Relaxed structures from a DFT study of the fcc Rh(111) / 4 atomic planes of W2N (fcc metal with ordered N in half of its octahedral holes)(001) / fcc Rh(111) junction

They can include metastable forms and reference structures, such as a clean host or a free molecule. Learned potentials proposed many of the starting structures, and made any amorphous part.

The stack (N20Rh150W40), relaxed in r2SCAN under constraints:
210
Lattice="9.6564 0 0 0.2485 9.6516 0 0 0 42" pbc="T T F"
Rh 8.142 0.406 6.5
Rh 1.077 1.05 6.5
Rh 3.669 1.693 6.5
Rh 6.261 2.337 6.5
Rh 8.852 2.98 6.5
Rh 1.787 3.624 6.5
Rh 4.379 4.267 6.5
Rh 6.971 4.91 6.5
Rh 9.562 5.554 6.5
Rh 2.497 6.197 6.5
Rh 5.089 6.841 6.5
Rh 7.681 7.484 6.5
Rh 0.616 8.128 6.5
Rh 3.207 8.771 6.5
Rh 5.799 9.415 6.5
Rh 4.064 0.196 8.698
Rh 6.656 0.84 8.698
Rh 9.247 1.483 8.698
Rh 2.183 2.127 8.698
Rh 4.774 2.77 8.698
Rh 7.366 3.414 8.698
Rh 0.301 4.057 8.698
Rh 2.893 4.7 8.698
Rh 5.484 5.344 8.698
Rh 8.076 5.987 8.698
Rh 1.011 6.631 8.698
Rh 3.603 7.274 8.698
Rh 6.194 7.918 8.698
Rh 8.786 8.561 8.698
Rh 1.721 9.205 8.698
Rh 8.471 4.479 10.844
Rh 1.403 5.135 10.842
Rh 2.578 0.629 10.887
Rh 5.171 1.272 10.901
Rh 7.76 1.908 10.905
Rh 0.692 2.556 10.89
Rh 3.289 3.198 10.869
Rh 5.881 3.842 10.857
Rh 3.997 5.779 10.851
Rh 6.593 6.428 10.867
Rh 9.184 7.077 10.868
Rh 2.119 7.716 10.868
Rh 4.713 8.363 10.864
Rh 7.308 8.999 10.882
Rh 9.889 9.641 10.89
Rh 1.803 3.652 13.049
Rh 7.004 4.909 13.02
Rh 9.563 5.548 13.024
Rh 2.507 6.199 13.024
Rh 5.084 6.872 13.029
Rh 8.164 0.409 13.133
Rh 1.099 1.068 13.111
Rh 3.688 1.723 13.09
Rh 6.268 2.359 13.107
Rh 8.863 2.999 13.099
Rh 4.412 4.273 13.052
Rh 7.688 7.5 13.084
Rh 0.633 8.146 13.08
Rh 3.218 8.792 13.076
Rh 5.826 9.433 13.098
Rh 5.543 5.385 15.17
Rh 8.11 5.997 15.236
Rh 1.012 6.62 15.191
Rh 3.588 7.291 15.246
Rh 4.044 0.163 15.305
Rh 2.215 2.154 15.279
Rh 2.957 4.718 15.252
Rh 6.654 0.841 15.367
Rh 9.279 1.498 15.359
Rh 7.39 3.413 15.385
Rh 0.366 4.102 15.358
Rh 6.171 7.924 15.39
Rh 8.775 8.614 15.439
Rh 4.797 2.795 15.456
Rh 1.717 9.207 15.469
W 3.139 1.224 17.443
W 8.943 3.09 17.47
W 4.966 4.934 17.461
W 1.516 7.148 17.495
W 7.201 8.986 17.511
W 6.071 2.155 17.641
W 2.142 4.025 17.588
N 9.1 7.929 17.643
W 4.349 8.068 17.579
W 0.184 0.283 17.659
N 7.046 4.136 17.691
W 8.054 6.033 17.711
N 5.04 0.28 17.843
N 1.209 2.151 17.825
N 3.238 6.041 17.757
W 0.302 5.094 19.336
W 6.172 6.989 19.341
W 7.959 1.218 19.41
W 4.133 3.105 19.377
W 2.367 8.975 19.376
N 8.963 3.145 19.636
N 5.147 5.084 19.616
N 3.126 1.214 19.651
N 1.342 7 19.655
W 9.097 7.981 19.73
N 7.174 8.937 19.673
W 1.199 2.154 19.846
W 7.05 4.11 19.762
W 3.239 6.048 19.786
W 5.042 0.268 19.869
W 2.244 4.139 21.32
W 8.06 6.029 21.295
W 0.202 0.238 21.374
W 6.048 2.181 21.424
W 4.252 7.967 21.414
N 4.134 3.147 21.526
N 0.317 5.08 21.511
N 6.174 7.009 21.496
N 2.349 8.941 21.509
N 7.953 1.204 21.552
W 3.137 1.195 21.826
W 8.967 3.189 21.787
W 5.146 5.073 21.757
W 1.322 6.971 21.788
W 7.171 8.953 21.826
N 2.234 4.14 23.34
N 8.061 6.012 23.321
N 0.202 0.244 23.404
W 5.033 0.246 23.454
N 6.048 2.15 23.508
W 7.042 4.144 23.515
W 3.27 6.017 23.51
N 4.244 8.008 23.487
W 1.298 2.266 23.577
W 8.998 7.875 23.589
W 8.138 1.359 23.703
W 4.148 3.199 23.686
W 0.316 5.07 23.721
W 6.14 6.955 23.663
W 2.177 8.796 23.673
Rh 5.724 2.833 25.748
Rh 8.315 3.456 25.7
Rh 1.986 6.694 25.701
Rh 3.089 2.146 25.795
Rh 3.832 4.756 25.804
Rh 6.457 5.412 25.796
Rh 4.586 7.281 25.752
Rh 7.187 7.976 25.788
Rh 5.003 0.247 25.93
Rh 0.499 1.531 25.908
Rh 1.237 4.096 25.879
Rh 9.067 6.087 25.866
Rh 9.772 8.61 25.924
Rh 7.573 0.859 25.991
Rh 2.697 9.275 25.977
Rh 6.842 3.885 28.047
Rh 4.949 5.836 28.038
Rh 0.949 0.049 28.141
Rh 3.55 0.701 28.139
Rh 6.111 1.337 28.141
Rh 8.702 1.974 28.109
Rh 1.654 2.595 28.111
Rh 4.251 3.246 28.053
Rh 9.423 4.525 28.071
Rh 2.357 5.179 28.052
Rh 7.534 6.465 28.071
Rh 0.487 7.107 28.092
Rh 3.07 7.754 28.09
Rh 5.673 8.399 28.088
Rh 8.279 9.028 28.138
Rh 9.116 0.47 30.314
Rh 2.054 1.114 30.321
Rh 4.642 1.769 30.318
Rh 7.231 2.407 30.304
Rh 0.168 3.049 30.292
Rh 2.764 3.691 30.271
Rh 5.353 4.339 30.253
Rh 7.941 4.974 30.262
Rh 0.878 5.617 30.278
Rh 3.471 6.257 30.276
Rh 6.053 6.899 30.285
Rh 8.647 7.536 30.302
Rh 1.585 8.183 30.298
Rh 4.178 8.823 30.298
Rh 6.768 9.473 30.298
Rh 5.037 0.26 32.465
Rh 7.629 0.904 32.465
Rh 0.564 1.547 32.465
Rh 3.155 2.191 32.465
Rh 5.747 2.834 32.465
Rh 8.339 3.478 32.465
Rh 1.274 4.121 32.465
Rh 3.866 4.764 32.465
Rh 6.457 5.408 32.465
Rh 9.049 6.051 32.465
Rh 1.984 6.695 32.465
Rh 4.576 7.338 32.465
Rh 7.167 7.982 32.465
Rh 9.759 8.625 32.465
Rh 2.694 9.268 32.465
Rh 0.959 0.05 34.663
Rh 3.551 0.694 34.663
Rh 6.142 1.337 34.663
Rh 8.734 1.981 34.663
Rh 1.669 2.624 34.663
Rh 4.261 3.268 34.663
Rh 6.852 3.911 34.663
Rh 9.444 4.554 34.663
Rh 2.379 5.198 34.663
Rh 4.971 5.841 34.663
Rh 7.562 6.485 34.663
Rh 0.497 7.128 34.663
Rh 3.089 7.772 34.663
Rh 5.681 8.415 34.663
Rh 8.272 9.059 34.663

The stack (N20Rh150W40), relaxed in r2SCAN under constraints:
210
Lattice="9.6564 0 0 0.2485 9.6516 0 0 0 42" pbc="T T F"
Rh 8.118 0.467 6.5
Rh 1.053 1.11 6.5
Rh 3.645 1.753 6.5
Rh 6.236 2.397 6.5
Rh 8.828 3.04 6.5
Rh 1.763 3.684 6.5
Rh 4.355 4.327 6.5
Rh 6.946 4.971 6.5
Rh 9.538 5.614 6.5
Rh 2.473 6.258 6.5
Rh 5.065 6.901 6.5
Rh 7.656 7.544 6.5
Rh 0.591 8.188 6.5
Rh 3.183 8.831 6.5
Rh 5.775 9.475 6.5
Rh 4.04 0.257 8.698
Rh 6.631 0.9 8.698
Rh 9.223 1.544 8.698
Rh 2.158 2.187 8.698
Rh 4.75 2.83 8.698
Rh 7.341 3.474 8.698
Rh 0.277 4.117 8.698
Rh 2.868 4.761 8.698
Rh 5.46 5.404 8.698
Rh 8.051 6.048 8.698
Rh 0.987 6.691 8.698
Rh 3.578 7.334 8.698
Rh 6.17 7.978 8.698
Rh 8.761 8.621 8.698
Rh 1.697 9.265 8.698
Rh 0.678 2.617 10.845
Rh 3.272 3.268 10.833
Rh 5.864 3.922 10.838
Rh 9.612 0.032 10.873
Rh 2.547 0.679 10.872
Rh 5.143 1.326 10.865
Rh 7.741 1.972 10.854
Rh 8.454 4.559 10.858
Rh 1.386 5.206 10.872
Rh 3.975 5.858 10.886
Rh 6.572 6.494 10.893
Rh 9.158 7.128 10.891
Rh 2.092 7.766 10.901
Rh 4.678 8.406 10.899
Rh 7.271 9.047 10.883
Rh 3.65 1.758 13.024
Rh 6.267 2.421 13.006
Rh 8.865 3.045 13.032
Rh 1.811 3.679 13.01
Rh 4.378 4.339 13.018
Rh 8.125 0.48 13.062
Rh 1.037 1.111 13.057
Rh 6.971 4.991 13.053
Rh 9.558 5.64 13.068
Rh 2.484 6.292 13.13
Rh 5.073 6.937 13.135
Rh 7.662 7.574 13.142
Rh 0.611 8.2 13.123
Rh 3.195 8.832 13.133
Rh 5.772 9.476 13.106
Rh 6.609 0.94 15.21
Rh 4.784 2.852 15.202
Rh 0.338 4.118 15.175
Rh 2.902 4.76 15.19
Rh 5.493 5.412 15.208
Rh 4.037 0.279 15.349
Rh 2.142 2.184 15.255
Rh 7.41 3.5 15.281
Rh 8.115 6.02 15.313
Rh 1.702 9.283 15.344
Rh 9.209 1.552 15.38
Rh 8.734 8.61 15.362
Rh 1.022 6.668 15.522
Rh 6.179 7.971 15.689
Rh 3.584 7.329 15.829
W 3.443 2.271 17.352
W 9.094 4.252 17.441
W 7.338 0.366 17.463
W 6.307 3.227 17.458
W 2.55 5.207 17.639
W 5.387 6.275 17.558
W 1.64 8.077 17.59
W 0.623 1.378 17.671
W 8.352 7.124 17.657
W 4.642 9.16 17.713
N 1.539 3.303 17.838
N 4.44 4.16 17.844
N 9.421 9.028 17.799
N 5.349 1.372 17.876
N 7.212 5.16 17.888
W 0.568 6.151 19.347
W 2.453 0.383 19.41
W 8.267 2.309 19.351
W 6.46 8.123 19.419
N 7.233 0.396 19.638
N 9.275 4.236 19.639
W 3.502 7.081 19.579
N 3.433 2.323 19.65
W 4.248 4.348 19.814
N 5.432 6.147 19.761
N 1.639 8.065 19.769
W 9.416 9.048 19.833
W 5.336 1.367 19.9
W 1.535 3.303 19.874
W 7.334 5.204 19.901
W 0.512 1.348 21.334
W 4.599 9.104 21.341
W 8.357 7.104 21.365
N 8.27 2.301 21.522
W 6.378 3.281 21.512
N 0.567 6.17 21.467
N 2.416 0.34 21.591
N 6.462 8.104 21.583
W 2.434 5.179 21.746
W 7.246 0.413 21.803
W 3.412 2.285 21.816
W 9.274 4.219 21.818
N 4.425 4.288 21.869
W 5.511 6.178 21.924
W 1.754 8.062 21.904
N 2.294 6.617 23.209
N 0.509 1.304 23.356
N 8.418 7.132 23.396
N 4.686 9.221 23.38
W 5.358 1.371 23.528
W 7.332 5.206 23.521
W 1.436 3.143 23.611
N 6.378 3.35 23.61
W 9.426 9.13 23.621
W 8.277 2.31 23.71
W 2.414 0.413 23.8
W 4.256 4.046 23.838
W 0.485 6.087 23.79
W 6.686 8.235 23.781
W 3.932 7.442 23.881
Rh 9.449 3.712 25.702
Rh 2.381 4.347 25.726
Rh 6.109 0.422 25.844
Rh 6.835 3.027 25.831
Rh 8.72 1.069 25.884
Rh 1.665 1.75 25.933
Rh 4.244 2.347 25.854
Rh 8.227 8.231 25.927
Rh 1.167 8.844 25.853
Rh 4.974 5.027 26.005
Rh 7.546 5.637 25.987
Rh 5.636 7.55 25.992
Rh 3.727 9.433 26.005
Rh 0.481 6.277 26.105
Rh 3.053 6.873 26.117
Rh 5.72 1.978 28.118
Rh 8.303 2.633 28.096
Rh 1.234 3.272 28.147
Rh 3.832 3.898 28.143
Rh 7.603 0.044 28.16
Rh 0.541 0.694 28.153
Rh 3.133 1.342 28.179
Rh 6.434 4.542 28.183
Rh 9.016 5.172 28.193
Rh 1.949 5.794 28.246
Rh 7.141 7.113 28.22
Rh 9.725 7.776 28.219
Rh 2.656 8.411 28.216
Rh 5.278 9.051 28.192
Rh 4.525 6.471 28.259
Rh 7.204 1.538 30.345
Rh 0.133 2.18 30.348
Rh 2.021 0.259 30.386
Rh 4.618 0.9 30.363
Rh 2.727 2.826 30.36
Rh 5.323 3.46 30.371
Rh 7.91 4.097 30.383
Rh 0.838 4.746 30.403
Rh 3.442 5.385 30.41
Rh 6.034 6.035 30.394
Rh 8.627 6.686 30.399
Rh 1.563 7.333 30.403
Rh 4.158 7.981 30.402
Rh 6.753 8.621 30.393
Rh 9.334 9.271 30.389
Rh 6.097 0.459 32.555
Rh 8.689 1.102 32.555
Rh 1.624 1.746 32.555
Rh 4.216 2.389 32.555
Rh 6.807 3.033 32.555
Rh 9.399 3.676 32.555
Rh 2.334 4.32 32.555
Rh 4.926 4.963 32.555
Rh 7.517 5.607 32.555
Rh 0.453 6.25 32.555
Rh 3.044 6.893 32.555
Rh 5.636 7.537 32.555
Rh 8.227 8.18 32.555
Rh 1.163 8.824 32.555
Rh 3.754 9.467 32.555
Rh 7.584 0.026 34.754
Rh 0.519 0.669 34.754
Rh 3.111 1.312 34.754
Rh 5.702 1.956 34.754
Rh 8.294 2.599 34.754
Rh 1.229 3.243 34.754
Rh 3.821 3.886 34.754
Rh 6.412 4.53 34.754
Rh 9.004 5.173 34.754
Rh 1.939 5.816 34.754
Rh 4.531 6.46 34.754
Rh 7.122 7.103 34.754
Rh 9.714 7.747 34.754
Rh 2.649 8.39 34.754
Rh 5.241 9.034 34.754

The stack (N20Rh149W40), relaxed in r2SCAN under constraints:
209
Lattice="9.6564 0 0 0.2485 9.6516 0 0 0 42" pbc="T T F"
Rh 8.118 0.467 6.5
Rh 1.053 1.11 6.5
Rh 3.645 1.753 6.5
Rh 6.236 2.397 6.5
Rh 8.828 3.04 6.5
Rh 1.763 3.684 6.5
Rh 4.355 4.327 6.5
Rh 6.946 4.971 6.5
Rh 9.538 5.614 6.5
Rh 2.473 6.258 6.5
Rh 5.065 6.901 6.5
Rh 7.656 7.544 6.5
Rh 0.591 8.188 6.5
Rh 3.183 8.831 6.5
Rh 5.775 9.475 6.5
Rh 4.04 0.257 8.698
Rh 6.631 0.9 8.698
Rh 9.223 1.544 8.698
Rh 2.158 2.187 8.698
Rh 4.75 2.83 8.698
Rh 7.341 3.474 8.698
Rh 0.277 4.117 8.698
Rh 2.868 4.761 8.698
Rh 5.46 5.404 8.698
Rh 8.051 6.048 8.698
Rh 0.987 6.691 8.698
Rh 3.578 7.334 8.698
Rh 6.17 7.978 8.698
Rh 8.761 8.621 8.698
Rh 1.697 9.265 8.698
Rh 3.264 3.258 10.833
Rh 5.872 3.916 10.844
Rh 9.616 0.039 10.884
Rh 2.551 0.685 10.887
Rh 5.148 1.336 10.894
Rh 7.738 1.975 10.879
Rh 0.663 2.617 10.865
Rh 8.448 4.554 10.861
Rh 1.38 5.202 10.859
Rh 3.982 5.853 10.857
Rh 6.575 6.493 10.87
Rh 9.159 7.127 10.876
Rh 2.097 7.771 10.876
Rh 4.685 8.42 10.884
Rh 7.277 9.051 10.883
Rh 1.804 3.685 13.005
Rh 4.391 4.31 12.986
Rh 8.139 0.491 13.083
Rh 1.05 1.121 13.087
Rh 3.665 1.77 13.061
Rh 6.274 2.446 13.088
Rh 8.845 3.066 13.085
Rh 6.981 5.004 13.069
Rh 9.527 5.623 13.068
Rh 2.478 6.281 13.059
Rh 5.08 6.936 13.067
Rh 7.667 7.547 13.116
Rh 0.605 8.189 13.092
Rh 3.195 8.835 13.111
Rh 5.794 9.494 13.101
Rh 2.947 4.789 15.126
Rh 5.45 5.457 15.109
Rh 0.381 4.137 15.205
Rh 4.053 0.232 15.331
Rh 6.661 0.908 15.268
Rh 2.198 2.168 15.264
Rh 4.798 2.864 15.337
Rh 8.721 8.493 15.26
Rh 1.675 9.244 15.346
Rh 9.227 1.562 15.419
Rh 7.412 3.619 15.443
Rh 0.94 6.641 15.36
Rh 3.558 7.383 15.598
Rh 6.181 7.948 15.556
N 7.672 4.946 17.243
W 3.505 1.747 17.406
W 2.29 4.535 17.427
W 5.844 5.799 17.435
W 7.625 9.435 17.415
W 6.341 2.507 17.524
W 9.171 3.584 17.487
W 1.817 7.688 17.506
W 0.657 0.819 17.643
W 8.72 6.751 17.578
W 4.72 8.658 17.651
N 1.546 2.699 17.779
N 9.569 8.622 17.772
N 5.428 0.785 17.854
N 4.034 5.229 17.95
W 8.317 1.787 19.335
W 4.53 3.749 19.256
W 0.705 5.653 19.334
W 6.63 7.574 19.345
W 3.646 6.583 19.44
W 2.792 9.531 19.38
W 7.503 4.706 19.491
N 3.574 1.83 19.593
N 9.392 3.713 19.649
N 1.786 7.571 19.648
N 7.619 9.53 19.599
W 1.634 2.777 19.815
N 5.65 5.655 19.778
W 9.508 8.555 19.798
W 5.475 0.849 19.886
W 4.688 8.517 21.229
W 2.651 4.682 21.272
W 8.521 6.615 21.284
W 0.618 0.854 21.367
N 4.538 3.772 21.353
N 8.375 1.854 21.464
N 0.766 5.673 21.514
N 6.592 7.547 21.519
N 2.796 9.506 21.512
W 6.497 2.796 21.559
W 3.553 1.796 21.744
W 9.451 3.755 21.812
W 1.763 7.635 21.769
W 7.606 9.499 21.75
W 5.706 5.616 21.859
N 6.257 4.134 23.102
N 2.733 4.695 23.301
N 8.624 6.748 23.328
N 4.686 8.526 23.255
N 0.64 0.899 23.441
W 1.59 2.761 23.435
W 9.519 8.565 23.44
W 5.378 0.702 23.473
W 8.328 1.691 23.613
W 3.739 6.705 23.593
W 4.46 3.598 23.66
W 1.007 5.789 23.717
W 6.58 7.639 23.727
W 2.784 9.549 23.654
W 7.913 4.936 23.769
Rh 3.765 1.431 25.545
Rh 6.36 2.033 25.484
Rh 8.231 0.122 25.763
Rh 1.188 0.762 25.768
Rh 8.885 2.749 25.827
Rh 5.148 6.55 25.821
Rh 0.685 7.81 25.757
Rh 3.29 8.46 25.837
Rh 5.885 9.159 25.812
Rh 1.825 3.372 25.876
Rh 9.591 5.251 25.922
Rh 2.546 5.918 25.869
Rh 7.735 7.19 25.91
Rh 4.438 4.002 25.979
Rh 6.989 4.603 26.02
Rh 6.727 0.56 28.026
Rh 2.259 1.829 28.009
Rh 1.787 8.922 28.044
Rh 4.384 9.563 28.037
Rh 9.306 1.192 28.056
Rh 4.851 2.473 28.052
Rh 7.438 3.107 28.09
Rh 0.379 3.767 28.11
Rh 2.94 4.423 28.118
Rh 8.126 5.7 28.15
Rh 1.074 6.354 28.116
Rh 3.683 6.983 28.117
Rh 6.269 7.63 28.101
Rh 8.868 8.273 28.062
Rh 5.532 5.082 28.153
Rh 2.648 0.351 30.259
Rh 5.24 0.987 30.259
Rh 7.828 1.624 30.272
Rh 0.764 2.262 30.274
Rh 3.351 2.906 30.271
Rh 5.947 3.545 30.287
Rh 8.54 4.193 30.302
Rh 1.471 4.848 30.308
Rh 4.061 5.489 30.32
Rh 6.661 6.138 30.32
Rh 9.254 6.783 30.294
Rh 2.188 7.437 30.28
Rh 4.785 8.077 30.275
Rh 7.375 8.718 30.273
Rh 0.31 9.359 30.272
Rh 8.228 0.135 32.456
Rh 1.163 0.778 32.456
Rh 3.754 1.422 32.456
Rh 6.346 2.065 32.456
Rh 8.938 2.708 32.456
Rh 1.873 3.352 32.456
Rh 4.465 3.995 32.456
Rh 7.056 4.639 32.456
Rh 9.648 5.282 32.456
Rh 2.583 5.926 32.456
Rh 5.175 6.569 32.456
Rh 7.766 7.213 32.456
Rh 0.701 7.856 32.456
Rh 3.293 8.499 32.456
Rh 5.885 9.143 32.456
Rh 6.741 0.568 34.655
Rh 9.333 1.212 34.655
Rh 2.268 1.855 34.655
Rh 4.86 2.498 34.655
Rh 7.451 3.142 34.655
Rh 0.386 3.785 34.655
Rh 2.978 4.429 34.655
Rh 5.57 5.072 34.655
Rh 8.161 5.716 34.655
Rh 1.096 6.359 34.655
Rh 3.688 7.003 34.655
Rh 6.28 7.646 34.655
Rh 8.871 8.289 34.655
Rh 1.807 8.933 34.655
Rh 4.398 9.576 34.655

One of the parted halves (N20Rh75W40), relaxed in r2SCAN with the first 30 atoms held:
135
Lattice="9.6564 0 0 0.2485 9.6516 0 0 0 42" pbc="T T F"
Rh 8.129 0.436 6.5
Rh 1.064 1.08 6.5
Rh 3.656 1.723 6.5
Rh 6.247 2.367 6.5
Rh 8.839 3.01 6.5
Rh 1.774 3.654 6.5
Rh 4.366 4.297 6.5
Rh 6.957 4.94 6.5
Rh 9.549 5.584 6.5
Rh 2.484 6.227 6.5
Rh 5.076 6.871 6.5
Rh 7.667 7.514 6.5
Rh 0.603 8.158 6.5
Rh 3.194 8.801 6.5
Rh 5.786 9.444 6.5
Rh 4.051 0.226 8.698
Rh 6.642 0.87 8.698
Rh 9.234 1.513 8.698
Rh 2.169 2.157 8.698
Rh 4.761 2.8 8.698
Rh 7.352 3.444 8.698
Rh 0.288 4.087 8.698
Rh 2.879 4.73 8.698
Rh 5.471 5.374 8.698
Rh 8.062 6.017 8.698
Rh 0.998 6.661 8.698
Rh 3.589 7.304 8.698
Rh 6.181 7.948 8.698
Rh 8.773 8.591 8.698
Rh 1.708 9.235 8.698
Rh 3.275 3.232 10.835
Rh 5.874 3.883 10.833
Rh 9.625 0.01 10.88
Rh 2.559 0.652 10.886
Rh 5.149 1.297 10.878
Rh 7.747 1.939 10.868
Rh 0.682 2.587 10.859
Rh 8.464 4.523 10.852
Rh 1.396 5.177 10.861
Rh 3.988 5.825 10.871
Rh 6.582 6.462 10.881
Rh 9.17 7.104 10.88
Rh 2.108 7.743 10.885
Rh 4.693 8.382 10.896
Rh 7.284 9.02 10.887
Rh 6.258 2.391 13.036
Rh 8.864 3.017 13.048
Rh 1.813 3.663 13.012
Rh 4.399 4.289 13
Rh 6.986 4.944 13.041
Rh 8.143 0.457 13.087
Rh 1.058 1.098 13.087
Rh 3.666 1.741 13.057
Rh 9.558 5.606 13.052
Rh 2.494 6.263 13.078
Rh 5.085 6.899 13.109
Rh 7.674 7.538 13.115
Rh 0.629 8.182 13.099
Rh 3.209 8.809 13.133
Rh 5.801 9.457 13.106
Rh 2.949 4.771 15.14
Rh 0.36 4.124 15.232
Rh 5.491 5.375 15.191
Rh 4.06 0.236 15.336
Rh 6.643 0.911 15.278
Rh 2.193 2.168 15.262
Rh 4.798 2.835 15.334
Rh 7.397 3.463 15.301
Rh 8.101 6.005 15.254
Rh 8.738 8.579 15.329
Rh 9.236 1.555 15.419
Rh 1.035 6.639 15.396
Rh 1.695 9.255 15.369
Rh 6.188 7.947 15.623
Rh 3.584 7.374 15.693
W 3.434 1.871 17.432
W 8.989 3.717 17.444
W 2.108 4.612 17.422
W 5.594 5.92 17.494
W 7.569 9.616 17.467
W 6.267 2.811 17.615
W 8.486 6.831 17.632
W 1.695 7.791 17.552
W 0.542 0.939 17.715
W 4.641 8.821 17.682
N 1.414 2.789 17.846
N 5.357 0.975 17.887
N 7.322 4.848 17.863
N 9.44 8.666 17.857
N 3.793 5.364 18.06
W 4.341 3.891 19.312
W 0.598 5.768 19.323
W 6.486 7.762 19.35
W 2.462 0.001 19.373
W 8.24 1.89 19.369
W 3.543 6.754 19.545
N 3.436 1.942 19.633
N 9.283 3.855 19.645
N 5.543 5.801 19.738
N 1.678 7.698 19.704
N 7.507 9.644 19.661
W 5.362 0.971 19.915
W 1.512 2.898 19.887
W 7.393 4.846 19.882
W 9.449 8.695 19.887
N 4.465 3.907 21.447
N 8.273 1.948 21.512
N 0.675 5.805 21.496
N 6.483 7.72 21.497
N 2.688 9.644 21.512
W 0.544 0.964 21.605
W 6.359 2.945 21.591
W 2.558 4.846 21.584
W 8.389 6.742 21.604
W 4.584 8.682 21.577
W 3.44 1.944 21.79
W 9.275 3.872 21.807
W 1.69 7.713 21.844
W 7.531 9.64 21.815
W 5.49 5.803 21.851
W 5.352 0.961 23.405
W 1.558 2.933 23.419
W 7.379 4.832 23.431
W 9.42 8.682 23.426
W 2.446 0.037 23.532
W 8.289 1.91 23.524
W 4.453 3.824 23.501
W 0.653 5.804 23.529
W 3.56 6.762 23.466
W 6.515 7.74 23.533
N 0.534 0.971 23.788
N 6.384 2.89 23.767
N 2.562 4.828 23.78
N 8.402 6.754 23.8
N 4.601 8.703 23.762

One of the parted halves (Rh75), relaxed in r2SCAN with the first 30 atoms held:
75
Lattice="9.6564 0 0 0.2485 9.6516 0 0 0 42" pbc="T T F"
Rh 8.151 0.34 32.519
Rh 1.086 0.983 32.519
Rh 3.678 1.627 32.519
Rh 6.269 2.27 32.519
Rh 8.861 2.914 32.519
Rh 1.796 3.557 32.519
Rh 4.388 4.201 32.519
Rh 6.979 4.844 32.519
Rh 9.571 5.488 32.519
Rh 2.506 6.131 32.519
Rh 5.098 6.774 32.519
Rh 7.689 7.418 32.519
Rh 0.624 8.061 32.519
Rh 3.216 8.705 32.519
Rh 5.808 9.348 32.519
Rh 4.073 0.13 34.717
Rh 6.664 0.774 34.717
Rh 9.256 1.417 34.717
Rh 2.191 2.06 34.717
Rh 4.783 2.704 34.717
Rh 7.374 3.347 34.717
Rh 0.31 3.991 34.717
Rh 2.901 4.634 34.717
Rh 5.493 5.278 34.717
Rh 8.084 5.921 34.717
Rh 1.02 6.564 34.717
Rh 3.611 7.208 34.717
Rh 6.203 7.851 34.717
Rh 8.794 8.495 34.717
Rh 1.73 9.138 34.717
Rh 8.135 0.323 25.981
Rh 1.069 0.966 25.982
Rh 3.66 1.611 25.981
Rh 6.252 2.253 25.982
Rh 8.843 2.898 25.982
Rh 1.779 3.54 25.982
Rh 4.372 4.184 25.982
Rh 6.964 4.827 25.982
Rh 9.554 5.47 25.983
Rh 2.489 6.114 25.982
Rh 5.081 6.757 25.982
Rh 7.672 7.401 25.983
Rh 0.608 8.044 25.982
Rh 3.198 8.688 25.981
Rh 5.792 9.33 25.983
Rh 4.055 0.116 28.136
Rh 6.646 0.759 28.137
Rh 9.238 1.403 28.136
Rh 2.174 2.046 28.137
Rh 4.766 2.689 28.138
Rh 7.356 3.332 28.138
Rh 0.292 3.977 28.137
Rh 2.884 4.619 28.137
Rh 5.475 5.263 28.136
Rh 8.068 5.907 28.137
Rh 1.002 6.55 28.136
Rh 3.594 7.194 28.137
Rh 6.186 7.837 28.138
Rh 8.777 8.48 28.136
Rh 1.712 9.124 28.138
Rh 2.57 0.549 30.33
Rh 5.163 1.193 30.331
Rh 7.753 1.837 30.331
Rh 0.689 2.48 30.33
Rh 3.28 3.123 30.331
Rh 5.872 3.767 30.33
Rh 8.464 4.41 30.332
Rh 1.399 5.054 30.331
Rh 3.991 5.697 30.33
Rh 6.582 6.34 30.33
Rh 9.174 6.984 30.33
Rh 2.109 7.628 30.331
Rh 4.701 8.27 30.33
Rh 7.292 8.914 30.331
Rh 9.884 9.558 30.331
